Relaxed structures from a DFT study of interstitial H at the intrinsic stacking fault on (111) in GaSb (F-43m)

They can include metastable forms and reference structures, such as a clean host or a free molecule. Learned potentials proposed many of the starting structures, and made any amorphous part.

A guest at one site (Ga96HSb96, charge +1), relaxed in r2SCAN:
193
Lattice="13.009 -7.5107 0 0 15.0215 0 0 0 28.3559" pbc="T T T"
Sb 6.506 -3.756 2.631
Sb 10.825 -3.744 2.611
Sb 4.343 -0.002 2.621
Sb 8.676 0.002 2.63
Sb 2.17 3.763 2.621
Sb 6.523 3.767 2.611
Sb 10.842 3.754 2.631
Sb 0 7.513 2.631
Sb 4.339 7.513 2.63
Sb 8.672 7.513 2.631
Sb 13.005 7.509 2.621
Sb 2.17 11.248 2.611
Ga 8.674 -5.007 3.515
Ga 12.994 -4.996 3.463
Ga 6.511 -1.253 3.506
Ga 10.844 -1.248 3.515
Ga 4.355 2.515 3.463
Ga 8.676 2.503 3.515
Ga 2.17 6.266 3.506
Ga 6.505 6.262 3.515
Ga 10.838 6.258 3.507
Ga 0 10.016 3.515
Ga 4.34 10.016 3.515
Ga 2.17 13.752 3.463
Sb 12.945 -4.969 6.126
Sb 4.401 2.542 6.126
Sb 2.169 13.697 6.126
Sb 8.671 -5.006 6.174
Sb 6.519 -1.259 6.165
Sb 10.84 -1.249 6.174
Sb 8.675 2.505 6.174
Sb 2.169 6.276 6.165
Sb 6.506 6.261 6.174
Sb 10.828 6.252 6.165
Sb -0.001 10.014 6.174
Sb 4.338 10.014 6.174
Ga 2.169 1.253 6.581
Ga 4.365 -2.507 7.062
Ga 8.683 -2.508 7.068
Ga 6.523 1.231 7.062
Ga 10.842 1.253 7.063
Ga 0.011 5.035 7.062
Ga 4.327 5.035 7.062
Ga 8.665 5.003 7.068
Ga 12.982 5.004 7.062
Ga 10.824 8.742 7.062
Ga 2.169 8.775 7.068
Ga 6.505 8.764 7.063
H 2.166 1.252 8.369
Sb 10.828 -6.247 9.717
Sb 8.672 -2.502 9.72
Sb 12.993 -2.496 9.717
Sb 6.519 1.263 9.717
Sb 10.842 1.253 9.716
Sb 4.353 5.015 9.717
Sb 8.675 5.009 9.72
Sb 2.169 8.762 9.72
Sb 6.505 8.764 9.716
Sb 0.003 12.502 9.717
Sb 4.335 12.501 9.717
Sb 2.169 1.253 10.135
Ga 6.511 -3.76 10.615
Ga 10.835 -3.75 10.627
Ga 8.682 0 10.615
Ga 6.513 3.761 10.626
Ga 10.836 3.751 10.615
Ga -0.001 7.52 10.615
Ga 4.34 7.52 10.615
Ga 8.666 7.51 10.615
Ga 2.169 11.259 10.627
Ga 4.434 -0.055 10.672
Ga 2.169 3.868 10.673
Ga 12.914 7.457 10.673
Sb 6.506 -3.756 13.282
Sb 10.84 -3.754 13.291
Sb 4.354 -0.01 13.329
Sb 8.675 0 13.282
Sb 13.008 0.004 13.282
Sb 2.167 3.778 13.329
Sb 6.504 3.757 13.29
Sb 10.838 3.754 13.282
Sb 4.337 7.515 13.282
Sb 8.669 7.511 13.282
Sb 12.99 7.501 13.33
Sb 2.168 11.267 13.291
Ga 8.669 -2.502 14.179
Ga 12.993 -2.49 14.196
Ga 2.167 1.253 14.184
Ga 6.521 1.258 14.196
Ga 10.839 1.253 14.177
Ga 4.349 5.021 14.196
Ga 8.673 5.009 14.179
Ga 13.004 4.989 14.196
Ga 2.167 8.761 14.179
Ga 6.503 8.763 14.177
Ga 10.821 8.769 14.196
Ga 4.339 12.5 14.196
Sb 8.672 -2.501 16.844
Sb 2.169 1.254 16.848
Sb 10.842 1.254 16.842
Sb 8.676 5.01 16.844
Sb 2.169 8.762 16.844
Sb 6.506 8.764 16.842
Sb 10.836 -6.254 16.856
Sb 13.005 -2.498 16.856
Sb 6.511 1.256 16.856
Sb 4.342 5.012 16.856
Sb 0.001 12.514 16.856
Sb 4.338 12.514 16.856
Ga 6.509 -3.756 17.735
Ga 10.838 -3.75 17.738
Ga -0.001 0.001 17.731
Ga 4.341 0.001 17.731
Ga 8.679 0.001 17.735
Ga 2.17 3.761 17.731
Ga 6.511 3.76 17.738
Ga 10.839 3.754 17.735
Ga 0 7.517 17.735
Ga 4.339 7.517 17.735
Ga 8.67 7.512 17.735
Ga 2.17 11.263 17.738
Sb 6.506 -3.755 20.383
Sb 10.84 -3.753 20.386
Sb 0.001 0.002 20.38
Sb 4.337 0.002 20.38
Sb 8.675 0.001 20.383
Sb 2.169 3.757 20.38
Sb 6.507 3.758 20.386
Sb 10.84 3.756 20.383
Sb 0 7.514 20.383
Sb 4.338 7.514 20.383
Sb 8.672 7.512 20.383
Sb 2.169 11.266 20.386
Ga 8.673 -5.006 21.264
Ga 2.169 -1.25 21.261
Ga 6.506 -1.25 21.258
Ga 10.843 -1.249 21.264
Ga 0.001 2.506 21.261
Ga 4.338 2.506 21.261
Ga 8.674 2.505 21.264
Ga 2.169 6.261 21.258
Ga 6.505 6.262 21.264
Ga 10.842 6.261 21.258
Ga 0 10.017 21.264
Ga 4.339 10.017 21.264
Sb 8.672 -5.005 23.916
Sb 2.169 -1.25 23.914
Sb 6.504 -1.249 23.911
Sb 10.841 -1.249 23.916
Sb 0 2.505 23.914
Sb 4.337 2.505 23.914
Sb 8.674 2.505 23.916
Sb 2.169 6.259 23.911
Sb 6.505 6.261 23.916
Sb 10.843 6.261 23.911
Sb 0 10.015 23.916
Sb 4.337 10.015 23.916
Ga 10.841 -6.257 24.792
Ga 4.338 -2.502 24.792
Ga 8.671 -2.5 24.79
Ga 2.169 1.254 24.792
Ga 6.506 1.253 24.792
Ga 10.842 1.254 24.796
Ga 0.001 5.01 24.792
Ga 4.337 5.01 24.792
Ga 8.676 5.011 24.79
Ga 2.169 8.762 24.79
Ga 6.505 8.764 24.796
Ga 0 12.52 24.792
Sb 10.84 -6.257 27.446
Sb 4.338 -2.504 27.446
Sb 8.668 -2.499 27.444
Sb 2.169 1.253 27.447
Sb 6.507 1.253 27.446
Sb 0 5.01 27.446
Sb 4.338 5.01 27.446
Sb 8.679 5.012 27.444
Sb 2.169 8.758 27.444
Sb 0 12.518 27.446
Sb 10.842 1.253 27.45
Sb 6.505 8.764 27.45
Ga 6.506 -3.755 28.329
Ga 10.837 -3.75 28.313
Ga 0 0.001 28.321
Ga 4.339 0.001 28.321
Ga 8.675 0.003 28.329
Ga 2.169 3.759 28.321
Ga 6.511 3.76 28.313
Ga 10.842 3.756 28.329
Ga 0 7.513 28.329
Ga 4.339 7.513 28.329
Ga 8.673 7.513 28.329
Ga 2.169 11.262 28.313

A guest at one site (Ga96HSb96, charge +1), relaxed in r2SCAN:
193
Lattice="13.009 -7.5107 0 0 15.0215 0 0 0 28.3559" pbc="T T T"
Sb 6.504 -3.752 2.639
Sb 10.843 -3.754 2.642
Sb 0.002 0.002 2.64
Sb 4.337 0.002 2.638
Sb 8.672 0.003 2.639
Sb 2.17 3.757 2.64
Sb 6.505 3.758 2.64
Sb 10.841 3.757 2.64
Sb 0.001 7.512 2.638
Sb 4.338 7.514 2.64
Sb 8.675 7.513 2.638
Sb 2.169 11.268 2.64
Ga 8.673 -5.004 3.517
Ga 2.17 -1.249 3.52
Ga 6.505 -1.249 3.52
Ga 10.841 -1.248 3.517
Ga 0.003 2.505 3.521
Ga 4.338 2.505 3.52
Ga 8.673 2.506 3.521
Ga 2.17 6.262 3.519
Ga 6.507 6.263 3.518
Ga 10.842 6.261 3.519
Ga 0.001 10.016 3.518
Ga 4.337 10.018 3.521
Sb 8.668 -5.003 6.171
Sb 13.007 -5.004 6.175
Sb 2.166 -1.248 6.175
Sb 6.501 -1.248 6.176
Sb 10.836 -1.247 6.171
Sb 4.334 2.507 6.175
Sb 8.668 2.507 6.177
Sb 13.006 2.505 6.172
Sb 2.166 6.263 6.173
Sb 6.504 6.264 6.172
Sb 10.838 6.262 6.173
Sb 4.333 10.02 6.177
Ga 10.835 -6.254 7.047
Ga 13.004 -2.497 7.046
Ga 4.337 5.013 7.049
Ga 13.007 5.008 7.049
Ga 4.334 -2.497 7.057
Ga 8.67 -2.5 7.052
Ga 2.167 1.255 7.054
Ga 6.5 1.255 7.057
Ga 10.837 1.256 7.053
Ga 8.67 5.011 7.053
Ga 2.166 8.767 7.053
Ga 6.501 8.767 7.053
Sb 10.827 -6.252 9.7
Sb 4.332 -2.497 9.715
Sb 8.669 -2.5 9.707
Sb 12.997 -2.492 9.699
Sb 2.158 1.26 9.71
Sb 6.498 1.255 9.715
Sb 10.834 1.258 9.707
Sb 4.337 5.015 9.702
Sb 8.667 5.012 9.708
Sb 13.004 5.005 9.702
Sb 2.163 8.768 9.708
Sb 6.498 8.768 9.707
Ga 6.502 -3.751 10.591
Ga 10.837 -3.751 10.59
Ga 4.326 0.009 10.598
Ga 8.67 0.003 10.591
Ga 13.003 0.009 10.591
Ga 2.161 3.774 10.567
Ga 6.501 3.759 10.593
Ga 10.835 3.761 10.592
Ga 4.331 7.517 10.592
Ga 8.664 7.515 10.591
Ga 12.992 7.511 10.567
Ga 2.165 11.271 10.593
Sb 2.158 3.791 13.237
Sb 12.973 7.503 13.237
Sb 6.508 -3.754 13.264
Sb 10.836 -3.752 13.264
Sb 4.331 0.003 13.286
Sb 8.673 -0.002 13.264
Sb 13.001 0.01 13.263
Sb 6.503 3.761 13.268
Sb 10.834 3.759 13.265
Sb 4.33 7.516 13.265
Sb 8.66 7.513 13.263
Sb 2.163 11.265 13.268
Ga 2.132 1.272 14.043
Ga 6.509 1.254 14.144
Ga 4.336 12.512 14.144
Ga 8.67 -2.503 14.161
Ga 12.995 -2.49 14.154
Ga 10.835 1.258 14.159
Ga 4.334 5.011 14.151
Ga 8.67 5.012 14.161
Ga 13.004 5.007 14.151
Ga 2.161 8.762 14.161
Ga 6.496 8.764 14.159
Ga 10.822 8.767 14.154
Sb 1.831 1.449 16.706
Sb 8.677 -2.504 16.831
Sb 12.979 -2.465 16.827
Sb 6.588 1.283 16.819
Sb 10.857 1.267 16.829
Sb 4.346 5.016 16.822
Sb 8.673 5.006 16.831
Sb 13.007 4.997 16.822
Sb 6.502 8.744 16.829
Sb 2.171 8.764 16.831
Sb 10.794 8.771 16.827
Sb 4.353 12.433 16.819
H 3.272 0.616 17.287
Ga 10.838 -3.752 17.737
Ga 8.726 -0.01 17.74
Ga 10.836 3.759 17.735
Ga 0.003 7.539 17.737
Ga 4.334 7.516 17.735
Ga 8.652 7.498 17.738
Ga 6.541 11.229 17.741
Ga 6.506 3.777 17.751
Ga 2.153 3.877 17.763
Ga 12.899 7.466 17.762
Ga 2.152 11.256 17.751
Ga 4.74 -0.231 17.886
Sb 10.841 -3.754 20.385
Sb 0.001 0.001 20.4
Sb 8.688 -0.001 20.39
Sb 2.168 3.756 20.4
Sb 6.522 3.762 20.393
Sb 10.849 3.753 20.384
Sb 0.007 7.508 20.386
Sb 4.343 7.507 20.384
Sb 8.68 7.508 20.386
Sb 2.172 11.25 20.393
Sb 6.515 11.256 20.39
Sb 4.359 -0.012 20.465
Ga 8.683 -5.014 21.278
Ga 13.004 -5.002 21.277
Ga 6.547 -1.274 21.306
Ga 10.853 -1.254 21.277
Ga 4.355 2.527 21.275
Ga 8.687 2.501 21.276
Ga 2.177 6.266 21.279
Ga 6.512 6.266 21.278
Ga 10.841 6.251 21.279
Ga 0 10.007 21.278
Ga 4.347 10.006 21.276
Ga 2.159 13.745 21.275
Sb 8.679 -5.01 23.928
Sb 2.171 -1.253 23.926
Sb 6.52 -1.259 23.949
Sb 10.848 -1.253 23.928
Sb 0.003 2.503 23.927
Sb 4.34 2.504 23.926
Sb 8.679 2.503 23.926
Sb 2.173 6.259 23.929
Sb 6.509 6.259 23.928
Sb 10.845 6.257 23.929
Sb 0.003 10.012 23.928
Sb 4.341 10.011 23.926
Ga 10.845 -6.261 24.811
Ga 8.689 -2.511 24.82
Ga 2.171 1.252 24.808
Ga 6.511 1.254 24.809
Ga 10.845 1.25 24.812
Ga 0.006 5.007 24.811
Ga 4.342 5.009 24.811
Ga 8.677 5.006 24.811
Ga 2.172 8.763 24.811
Ga 6.51 8.762 24.812
Ga 0.003 12.515 24.811
Ga 4.34 12.514 24.809
Sb 10.845 -6.259 27.462
Sb 4.339 -2.503 27.461
Sb 8.679 -2.505 27.469
Sb 2.172 1.252 27.46
Sb 6.507 1.254 27.461
Sb 10.844 1.252 27.462
Sb 0.004 5.007 27.462
Sb 4.34 5.008 27.462
Sb 8.676 5.007 27.462
Sb 2.172 8.763 27.462
Sb 6.508 8.763 27.462
Sb 0.003 12.518 27.462
Ga 6.507 -3.754 28.343
Ga 10.848 -3.756 28.346
Ga 0.004 0 28.343
Ga 4.34 0.001 28.341
Ga 8.676 0.002 28.342
Ga 2.173 3.756 28.343
Ga 6.508 3.757 28.344
Ga 10.844 3.756 28.343
Ga 0.004 7.511 28.342
Ga 4.34 7.512 28.343
Ga 8.677 7.512 28.342
Ga 2.172 11.267 28.344

A guest at one site (Ga96HSb96, charge +1), relaxed in r2SCAN:
193
Lattice="13.009 -7.5107 0 0 15.0215 0 0 0 28.3559" pbc="T T T"
Sb 6.503 -3.754 2.636
Sb 10.841 -3.754 2.64
Sb 0 0.001 2.637
Sb 4.336 0.001 2.637
Sb 8.672 0.002 2.636
Sb 2.168 3.757 2.637
Sb 6.505 3.757 2.64
Sb 10.842 3.757 2.636
Sb 0 7.511 2.636
Sb 4.337 7.511 2.636
Sb 8.673 7.513 2.636
Sb 2.168 11.267 2.64
Ga 8.671 -5.005 3.515
Ga 6.505 -1.251 3.515
Ga 2.169 -1.25 3.516
Ga 10.84 -1.249 3.515
Ga 0.001 2.505 3.516
Ga 4.336 2.505 3.516
Ga 8.675 2.506 3.515
Ga 2.169 6.261 3.515
Ga 6.507 6.262 3.515
Ga 10.841 6.26 3.515
Ga 0 10.014 3.515
Ga 4.337 10.014 3.515
Sb 8.669 -5.004 6.169
Sb 13.008 -5.005 6.171
Sb 2.168 -1.253 6.171
Sb 6.505 -1.251 6.17
Sb 10.837 -1.248 6.169
Sb 4.338 2.505 6.171
Sb 8.677 2.507 6.169
Sb 2.168 6.261 6.17
Sb 6.508 6.262 6.169
Sb 10.84 6.26 6.17
Sb 0 10.011 6.169
Sb 4.337 10.011 6.169
Ga 10.837 -6.256 7.042
Ga 13.006 -2.499 7.042
Ga 2.169 1.253 7.044
Ga 6.51 1.254 7.042
Ga 4.34 5.012 7.042
Ga -0.001 12.514 7.042
Ga 4.338 12.515 7.042
Ga 8.673 -2.502 7.052
Ga 10.841 1.253 7.054
Ga 8.674 5.009 7.052
Ga 2.169 8.763 7.052
Ga 6.505 8.764 7.054
Sb 10.829 -6.253 9.695
Sb 8.672 -2.501 9.708
Sb 13 -2.494 9.695
Sb 2.169 1.253 9.703
Sb 6.518 1.257 9.695
Sb 10.842 1.253 9.709
Sb 4.348 5.017 9.695
Sb 8.675 5.009 9.708
Sb 13.008 4.995 9.695
Sb 2.169 8.762 9.708
Sb 6.506 8.764 9.709
Sb 4.34 12.506 9.695
Ga 4.355 -0.008 10.549
Ga 2.17 3.777 10.549
Ga 12.994 7.502 10.549
Ga 6.509 -3.756 10.596
Ga 10.841 -3.753 10.588
Ga 8.677 0.001 10.596
Ga 6.507 3.758 10.588
Ga 10.84 3.755 10.596
Ga 0.001 7.515 10.596
Ga 4.339 7.515 10.596
Ga 8.671 7.511 10.596
Ga 2.17 11.266 10.588
Sb 4.403 -0.038 13.229
Sb 2.169 3.833 13.229
Sb 12.944 7.473 13.229
Sb 6.507 -3.758 13.27
Sb 10.831 -3.749 13.262
Sb 8.677 0 13.27
Sb 6.516 3.762 13.262
Sb 10.839 3.753 13.27
Sb -0.001 7.515 13.27
Sb 4.339 7.515 13.27
Sb 8.67 7.511 13.27
Sb 2.169 11.255 13.262
Ga 2.168 1.252 13.69
Ga 10.821 -6.24 14.169
Ga 8.666 -2.5 14.17
Ga 12.983 -2.495 14.169
Ga 6.524 1.27 14.169
Ga 10.841 1.252 14.17
Ga 4.363 5.016 14.169
Ga 8.679 5.011 14.17
Ga 2.168 8.755 14.17
Ga 6.504 8.763 14.17
Ga 0.006 12.491 14.169
Ga 4.33 12.491 14.169
H 2.167 1.251 15.481
Sb 10.827 -6.247 16.837
Sb 8.674 -2.502 16.837
Sb 12.993 -2.494 16.837
Sb 6.522 1.264 16.837
Sb 10.842 1.254 16.838
Sb 4.355 5.017 16.837
Sb 8.674 5.009 16.837
Sb 2.17 8.764 16.837
Sb 6.506 8.764 16.838
Sb 0.003 12.501 16.837
Sb 4.336 12.501 16.837
Sb 2.17 1.253 17.253
Ga 6.515 -3.758 17.735
Ga 10.836 -3.75 17.746
Ga 8.683 -0.002 17.735
Ga 6.513 3.761 17.746
Ga 10.835 3.752 17.735
Ga 0.002 7.522 17.735
Ga 4.339 7.522 17.735
Ga 8.666 7.508 17.735
Ga 2.17 11.26 17.746
Ga 4.435 -0.054 17.789
Ga 2.17 3.869 17.788
Ga 12.914 7.457 17.789
Sb 6.506 -3.756 20.385
Sb 10.837 -3.751 20.392
Sb 4.354 -0.009 20.432
Sb 8.675 0.002 20.385
Sb 2.168 3.777 20.432
Sb 6.509 3.759 20.392
Sb 10.84 3.755 20.386
Sb -0.001 7.514 20.385
Sb 4.338 7.514 20.385
Sb 8.671 7.512 20.385
Sb 12.992 7.502 20.432
Sb 2.169 11.262 20.392
Ga 13 -5 21.282
Ga 6.528 -1.263 21.295
Ga 10.842 -1.247 21.273
Ga 4.347 2.511 21.282
Ga 8.676 2.503 21.274
Ga 13.006 2.504 21.274
Ga 10.818 6.247 21.295
Ga 2.169 6.287 21.295
Ga 6.504 6.264 21.274
Ga 4.34 10.015 21.273
Ga 8.671 10.014 21.274
Ga 2.169 13.76 21.282
Sb 8.671 -5.007 23.925
Sb 13.007 -5.005 23.931
Sb 2.167 -1.252 23.931
Sb 6.51 -1.254 23.94
Sb 10.84 -1.25 23.925
Sb 4.337 2.506 23.931
Sb 8.672 2.504 23.925
Sb 13.007 2.505 23.925
Sb 2.167 6.268 23.94
Sb 6.503 6.261 23.925
Sb 10.833 6.257 23.94
Sb 4.336 10.015 23.925
Ga 10.837 -6.257 24.81
Ga 4.337 -2.504 24.81
Ga 8.679 -2.506 24.814
Ga 13.007 -2.5 24.81
Ga 2.167 1.253 24.809
Ga 6.507 1.253 24.81
Ga 10.84 1.253 24.808
Ga 4.337 5.011 24.81
Ga 8.665 5.005 24.814
Ga 13.007 5.006 24.81
Ga 2.168 8.772 24.814
Ga 6.504 8.764 24.808
Sb 10.84 -6.257 27.461
Sb 4.335 -2.503 27.461
Sb 8.674 -2.504 27.464
Sb 2.167 1.253 27.46
Sb 6.504 1.254 27.461
Sb 10.84 1.253 27.459
Sb -0.001 5.009 27.461
Sb 4.336 5.009 27.461
Sb 8.669 5.007 27.464
Sb 2.167 8.767 27.464
Sb 6.504 8.764 27.459
Sb -0.001 12.519 27.461
Ga 6.504 -3.754 28.34
Ga 10.842 -3.755 28.344
Ga -0.001 0.001 28.34
Ga 4.336 0.001 28.34
Ga 8.673 0.002 28.34
Ga 2.168 3.757 28.34
Ga 6.503 3.756 28.344
Ga 10.84 3.757 28.34
Ga -0.001 7.513 28.34
Ga 4.336 7.513 28.34
Ga 8.672 7.512 28.34
Ga 2.168 11.269 28.344

A guest at one site (Ga96HSb96, charge +1), relaxed in r2SCAN:
193
Lattice="13.009 -7.5107 0 0 15.0215 0 0 0 28.3559" pbc="T T T"
Ga 6.514 -3.758 -0.002
Ga 6.5 3.753 -0.002
Ga 0.002 7.521 -0.002
Sb 6.51 -3.756 2.647
Sb 10.843 -3.754 2.645
Sb 0.002 0.001 2.644
Sb 4.339 0.002 2.645
Sb 8.675 0.001 2.641
Sb 2.171 3.757 2.645
Sb 6.504 3.755 2.647
Sb 10.843 3.756 2.645
Sb 0.002 7.515 2.648
Sb 4.339 7.512 2.641
Sb 8.675 7.512 2.645
Sb 2.171 11.267 2.645
Ga 8.677 -5.006 3.528
Ga 2.171 -1.25 3.524
Ga 6.508 -1.25 3.523
Ga 10.843 -1.249 3.522
Ga 0.003 2.505 3.524
Ga 4.338 2.504 3.528
Ga 8.675 2.504 3.522
Ga 2.172 6.261 3.523
Ga 6.506 6.261 3.523
Ga 10.843 6.26 3.524
Ga 0.003 10.018 3.528
Ga 4.34 10.015 3.522
Sb 8.675 -5.006 6.18
Sb 2.17 -1.25 6.177
Sb 10.842 -1.25 6.175
Sb 6.507 -1.249 6.175
Sb 0.002 2.505 6.177
Sb 4.338 2.505 6.18
Sb 8.675 2.504 6.175
Sb 2.171 6.26 6.175
Sb 6.506 6.261 6.175
Sb 10.843 6.26 6.177
Sb 0.002 10.016 6.18
Sb 4.338 10.015 6.175
Ga 10.844 -6.258 7.057
Ga 4.34 -2.503 7.052
Ga 8.674 -2.501 7.055
Ga 2.17 1.253 7.057
Ga 6.508 1.254 7.055
Ga 10.843 1.252 7.055
Ga 0.002 5.01 7.052
Ga 4.34 5.01 7.055
Ga 8.674 5.008 7.052
Ga 2.171 8.763 7.055
Ga 6.505 8.765 7.055
Ga 0.002 12.52 7.057
Sb 10.841 -6.257 9.71
Sb 4.342 -2.504 9.704
Sb 8.672 -2.5 9.708
Sb 2.172 1.254 9.71
Sb 6.51 1.254 9.708
Sb 10.842 1.25 9.708
Sb 0.002 5.013 9.704
Sb 4.34 5.011 9.708
Sb 8.671 5.007 9.704
Sb 2.171 8.761 9.708
Sb 6.503 8.765 9.708
Sb 0.002 12.518 9.71
Ga 6.509 -3.755 10.594
Ga 10.843 -3.748 10.583
Ga 0.002 0.002 10.587
Ga 4.343 -0.001 10.582
Ga 8.675 0.002 10.597
Ga 2.171 3.763 10.583
Ga 6.505 3.756 10.594
Ga 10.839 3.754 10.583
Ga 0.002 7.515 10.594
Ga 4.339 7.513 10.597
Ga 8.67 7.51 10.583
Ga 2.175 11.265 10.583
Sb 6.509 -3.756 13.267
Sb 10.84 -3.741 13.253
Sb 0.001 0.001 13.263
Sb 4.35 -0.004 13.253
Sb 8.674 0.001 13.269
Sb 10.831 3.748 13.253
Sb 2.171 3.77 13.253
Sb 6.503 3.755 13.267
Sb 0.001 7.515 13.267
Sb 4.338 7.512 13.269
Sb 8.661 7.506 13.253
Sb 2.18 11.259 13.253
Ga 10.823 -6.248 14.111
Ga 4.339 -2.504 14.149
Ga 2.187 1.263 14.111
Ga 0 5.01 14.149
Ga 8.671 5.006 14.149
Ga 0.001 12.498 14.111
Ga 8.672 -2.501 14.159
Ga 6.507 1.253 14.159
Ga 10.84 1.25 14.159
Ga 4.338 5.01 14.159
Ga 2.169 8.761 14.159
Ga 6.503 8.763 14.159
Sb 10.776 -6.219 16.787
Sb 4.352 -2.509 16.821
Sb 8.675 -2.499 16.832
Sb 2.237 1.292 16.786
Sb 6.508 1.252 16.832
Sb 10.84 1.253 16.832
Sb 0.002 5.025 16.821
Sb 4.338 5.011 16.832
Sb 8.661 5.001 16.821
Sb 2.172 8.764 16.832
Sb 6.504 8.763 16.832
Sb 0.002 12.443 16.787
Ga 0.003 0.002 17.239
Ga 6.517 -3.759 17.727
Ga 10.854 -3.726 17.725
Ga 4.357 -0.021 17.725
Ga 8.675 0.002 17.728
Ga 2.16 3.785 17.725
Ga 6.497 3.752 17.727
Ga 10.814 3.753 17.725
Ga 0.002 7.525 17.727
Ga 4.339 7.513 17.728
Ga 8.657 7.49 17.725
Ga 2.199 11.264 17.725
H -0.001 -0.001 19.026
Sb 6.505 -3.753 20.378
Sb 10.827 -3.746 20.378
Sb 4.352 0.011 20.378
Sb 8.674 0.002 20.38
Sb 10.843 3.74 20.379
Sb 2.185 3.764 20.378
Sb 6.507 3.757 20.378
Sb 0.002 7.511 20.378
Sb 4.338 7.512 20.38
Sb 8.66 7.521 20.379
Sb 2.169 11.251 20.378
Sb 0.001 0.001 20.794
Ga 8.667 -5.001 21.279
Ga 2.265 -1.305 21.331
Ga 6.514 -1.254 21.272
Ga 10.843 -1.241 21.272
Ga 4.346 2.509 21.279
Ga 8.667 2.501 21.272
Ga 0.002 2.615 21.331
Ga 10.748 6.206 21.332
Ga 2.171 6.269 21.272
Ga 6.499 6.257 21.272
Ga 0.002 10.008 21.279
Ga 4.346 10.012 21.272
Sb 8.67 -5.004 23.928
Sb 6.508 -1.25 23.924
Sb 10.841 -1.249 23.925
Sb 4.341 2.507 23.928
Sb 8.673 2.503 23.925
Sb 2.17 6.262 23.924
Sb 6.504 6.26 23.925
Sb 0.001 10.011 23.928
Sb 4.339 10.014 23.925
Sb 2.186 -1.26 23.974
Sb 0.001 2.524 23.974
Sb 10.825 6.25 23.975
Ga 10.832 -6.251 24.824
Ga 4.361 -2.515 24.835
Ga 8.675 -2.499 24.812
Ga 2.18 1.259 24.824
Ga 6.508 1.251 24.812
Ga 10.84 1.253 24.812
Ga 0.002 5.035 24.835
Ga 4.337 5.011 24.812
Ga 8.651 4.995 24.835
Ga 2.173 8.764 24.812
Ga 6.504 8.762 24.812
Ga 0.002 12.508 24.824
Sb 10.841 -6.257 27.472
Sb 4.345 -2.506 27.48
Sb 8.675 -2.502 27.463
Sb 2.172 1.254 27.472
Sb 6.506 1.253 27.463
Sb 10.842 1.253 27.463
Sb 0.002 5.016 27.48
Sb 4.338 5.009 27.463
Sb 8.668 5.005 27.48
Sb 2.171 8.764 27.463
Sb 6.506 8.763 27.463
Sb 0.002 12.517 27.472
Ga 0.002 0.002 28.349
Ga 8.675 0.002 28.346
Ga 4.339 7.512 28.346
Ga 10.842 -3.751 28.35
Ga 4.342 0.001 28.35
Ga 2.172 3.76 28.35
Ga 10.841 3.754 28.35
Ga 8.672 7.512 28.35
Ga 2.172 11.265 28.35
